Relaxed structures: I4/mcm TiSb2(101) on Fm-3m CaO(100)

3 cells of TiSb2(101) on 8 of CaO(100), with [010] along [011]; the film is strained by +2.3% and +1.5% in the plane and −1.4% along its normal. The learned potential PET-MAD placed the film on the substrate, for up to three pairs of terminations. DFT then relaxed up to 6 Å on each side of the interface, with the rest of the substrate held and the rest of the film rigid, and the same atoms of each slab alone.

The interface (64 Ca, 64 O, 36 Sb and 18 Ti atoms), relaxed in r2SCAN+rVV10:
182
Lattice="-6.7783 0 0 -3.3892 -13.5567 0 0 0 44.8" pbc="T T F"
Ca -8.472 -11.865 7.024
Ca -5.083 -11.865 7.024
Ca -8.472 -8.476 7.024
Ca -5.083 -8.476 7.024
Ca -5.083 -5.087 7.024
Ca -1.694 -5.087 7.024
Ca -5.083 -1.698 7.024
Ca -1.694 -1.698 7.024
O -6.779 -10.171 7.055
O -3.39 -10.171 7.055
O -6.779 -6.781 7.055
O -3.39 -6.781 7.055
O -6.779 -3.392 7.055
O -3.39 -3.392 7.055
O -3.39 -0.003 7.055
O -0.001 -0.003 7.055
O -8.474 -11.862 9.4
O -5.085 -11.862 9.4
Ca -6.778 -10.169 9.39
Ca -3.389 -10.169 9.39
O -8.474 -8.473 9.4
O -5.085 -8.473 9.4
Ca -6.778 -6.779 9.39
Ca -3.389 -6.779 9.39
O -5.085 -5.084 9.4
O -1.695 -5.084 9.4
Ca -6.778 -3.39 9.39
Ca -3.389 -3.39 9.39
O -5.085 -1.695 9.4
O -1.695 -1.695 9.4
Ca -6.778 -0.001 9.39
Ca -3.389 -0.001 9.39
Ca -8.473 -11.862 11.782
Ca -5.084 -11.862 11.782
O -6.778 -10.167 11.782
O -3.389 -10.167 11.782
Ca -8.473 -8.473 11.782
Ca -5.084 -8.473 11.782
O -6.778 -6.778 11.782
O -3.389 -6.778 11.782
Ca -5.084 -5.084 11.782
Ca -1.695 -5.084 11.782
O -6.778 -3.389 11.782
O -3.389 -3.389 11.782
Ca -5.084 -1.695 11.782
Ca -1.695 -1.695 11.782
O -3.389 0 11.782
O 0 0 11.782
O -8.473 -11.862 14.178
O -5.084 -11.862 14.178
Ca -6.778 -10.167 14.178
Ca -3.389 -10.167 14.178
O -8.473 -8.473 14.178
O -5.084 -8.473 14.178
Ca -6.778 -6.778 14.178
Ca -3.389 -6.778 14.178
O -5.084 -5.084 14.178
O -1.695 -5.084 14.178
Ca -6.778 -3.389 14.178
Ca -3.389 -3.389 14.178
O -5.084 -1.695 14.178
O -1.695 -1.695 14.178
Ca -3.389 0 14.178
Ca 0 0 14.178
Ca -8.473 -11.862 16.575
Ca -5.084 -11.862 16.575
O -6.778 -10.167 16.575
O -3.389 -10.167 16.575
Ca -8.473 -8.473 16.575
Ca -5.084 -8.473 16.575
O -6.778 -6.778 16.575
O -3.389 -6.778 16.575
Ca -5.084 -5.084 16.575
Ca -1.695 -5.084 16.575
O -6.778 -3.389 16.575
O -3.389 -3.389 16.575
Ca -5.084 -1.695 16.575
Ca -1.695 -1.695 16.575
O -3.389 0 16.575
O 0 0 16.575
O -8.473 -11.862 18.971
O -5.084 -11.862 18.971
Ca -6.778 -10.167 18.971
Ca -3.389 -10.167 18.971
O -8.473 -8.473 18.971
O -5.084 -8.473 18.971
Ca -6.778 -6.778 18.971
Ca -3.389 -6.778 18.971
O -5.084 -5.084 18.971
O -1.695 -5.084 18.971
Ca -6.778 -3.389 18.971
Ca -3.389 -3.389 18.971
O -5.084 -1.695 18.971
O -1.695 -1.695 18.971
Ca -3.389 0 18.971
Ca 0 0 18.971
Ca -5.075 -11.857 21.343
Ca -8.483 -11.848 21.334
O -6.788 -10.172 21.324
O -3.386 -10.164 21.32
Ca -8.472 -8.488 21.347
Ca -5.09 -8.476 21.345
Ca -5.077 -5.089 21.3
Ca -1.69 -1.693 21.295
O -6.748 -6.726 21.386
O -3.422 -6.732 21.385
Ca -1.699 -5.079 21.414
O -6.777 -3.39 21.448
O -3.387 -3.387 21.444
Ca -5.083 -1.7 21.41
O -3.357 -0.053 21.363
O -0.031 -0.052 21.389
O -5.092 -11.868 23.584
O -8.48 -11.825 23.584
O -8.476 -8.511 23.615
O -5.114 -8.484 23.579
Ca -6.807 -13.468 23.719
Ca -3.429 -10.169 23.735
O -1.712 -5.05 23.662
O -5.088 -1.755 23.665
Ca -6.758 -10.185 23.751
Ca -6.839 -6.899 23.825
Ca -3.323 -6.873 23.812
Ca -10.098 -13.425 23.888
Ca -6.746 -3.362 23.888
Ca -3.38 -3.399 24.017
O -5.063 -5.224 24.521
O -1.7 -1.51 24.513
Ti -5.165 -5.566 26.422
Ti -1.827 -1.345 26.437
Sb -4.147 -8.283 26.583
Sb -7.52 -12.891 26.65
Sb -7.597 -4.018 26.73
Ti -8.646 -10.265 27.013
Sb -4.053 -12.035 27.061
Sb -7.369 -7.472 27.111
Sb -4.056 -2.941 27.19
Sb -2.78 -5.743 28.232
Sb -6.216 -1.204 28.183
Sb -6.164 -10.301 28.345
Ti -8.619 -12.083 29.05
Ti -5.235 -7.508 29.031
Ti -1.839 -3.001 29.06
Sb -2.87 -9.291 29.392
Sb -6.226 -4.788 29.377
Sb -2.868 -0.278 29.352
Sb -4.187 -12.284 30.703
Sb -7.558 -7.782 30.736
Sb -4.163 -3.257 30.731
Ti -5.213 -9.513 31.081
Ti -1.834 -5.004 31.074
Ti -5.232 -0.496 31.087
Sb -7.594 -11.243 31.511
Sb -4.205 -6.724 31.511
Sb -0.815 -2.205 31.511
Sb -2.874 -9.698 32.84
Sb -6.263 -5.179 32.84
Sb -2.874 -0.661 32.84
Ti -5.243 -11.422 33.278
Ti -1.853 -6.903 33.278
Ti -5.243 -2.385 33.278
Sb -9.656 -13.169 33.664
Sb -6.267 -8.65 33.664
Sb -2.878 -4.132 33.664
Sb -7.577 -11.633 34.957
Sb -4.188 -7.114 34.957
Sb -0.799 -2.595 34.957
Ti -5.245 -13.427 35.34
Ti -8.634 -8.908 35.34
Ti -5.245 -4.389 35.34
Sb -4.313 -10.7 36.035
Sb -7.702 -6.181 36.035
Sb -4.313 -1.663 36.035
Sb -9.795 -13.406 37.29
Sb -6.406 -8.887 37.29
Sb -3.017 -4.368 37.29
Ti -8.6 -10.68 37.418
Ti -5.211 -6.162 37.418
Ti -1.822 -1.643 37.418
Sb -6.414 -12.641 37.837
Sb -3.025 -8.122 37.837
Sb -6.414 -3.603 37.837

The strained slab of I4/mcm TiSb2(101) alone (36 Sb and 18 Ti atoms), relaxed in r2SCAN+rVV10:
54
Lattice="-6.7783 0 0 -3.3892 -13.5567 0 0 0 25.6" pbc="T T F"
Sb -7.545 -12.841 7.121
Sb -4.154 -8.322 7.123
Sb -7.545 -3.804 7.123
Ti -8.705 -10.312 7.553
Ti -5.315 -5.793 7.554
Ti -1.927 -1.274 7.554
Sb -4.091 -12.085 7.725
Sb -7.479 -7.567 7.724
Sb -4.091 -3.047 7.725
Sb -6.191 -10.303 8.909
Sb -2.801 -5.784 8.907
Sb -6.191 -1.265 8.907
Ti -8.641 -12.08 9.65
Ti -5.252 -7.561 9.651
Ti -1.863 -3.042 9.651
Sb -2.921 -9.336 10.012
Sb -6.31 -4.817 10.012
Sb -2.921 -0.298 10.012
Sb -4.212 -12.32 11.329
Sb -7.601 -7.801 11.329
Sb -4.212 -3.282 11.329
Ti -5.257 -9.559 11.714
Ti -1.868 -5.04 11.714
Ti -5.257 -0.521 11.714
Sb -7.627 -11.274 12.144
Sb -4.237 -6.755 12.144
Sb -0.848 -2.236 12.144
Sb -2.907 -9.73 13.473
Sb -6.296 -5.211 13.473
Sb -2.906 -0.692 13.473
Ti -5.276 -11.454 13.91
Ti -1.886 -6.935 13.91
Ti -5.276 -2.416 13.91
Sb -9.689 -13.201 14.297
Sb -6.3 -8.682 14.297
Sb -2.911 -4.163 14.297
Sb -7.61 -11.664 15.589
Sb -4.221 -7.145 15.589
Sb -0.832 -2.626 15.589
Ti -5.278 -13.458 15.973
Ti -8.667 -8.939 15.973
Ti -5.278 -4.42 15.973
Sb -4.346 -10.732 16.667
Sb -7.735 -6.213 16.667
Sb -4.346 -1.694 16.667
Sb -9.828 -13.437 17.923
Sb -6.439 -8.918 17.923
Sb -3.05 -4.4 17.923
Ti -8.633 -10.712 18.05
Ti -5.244 -6.193 18.05
Ti -1.855 -1.674 18.05
Sb -6.447 -12.672 18.47
Sb -3.058 -8.153 18.47
Sb -6.447 -3.634 18.47
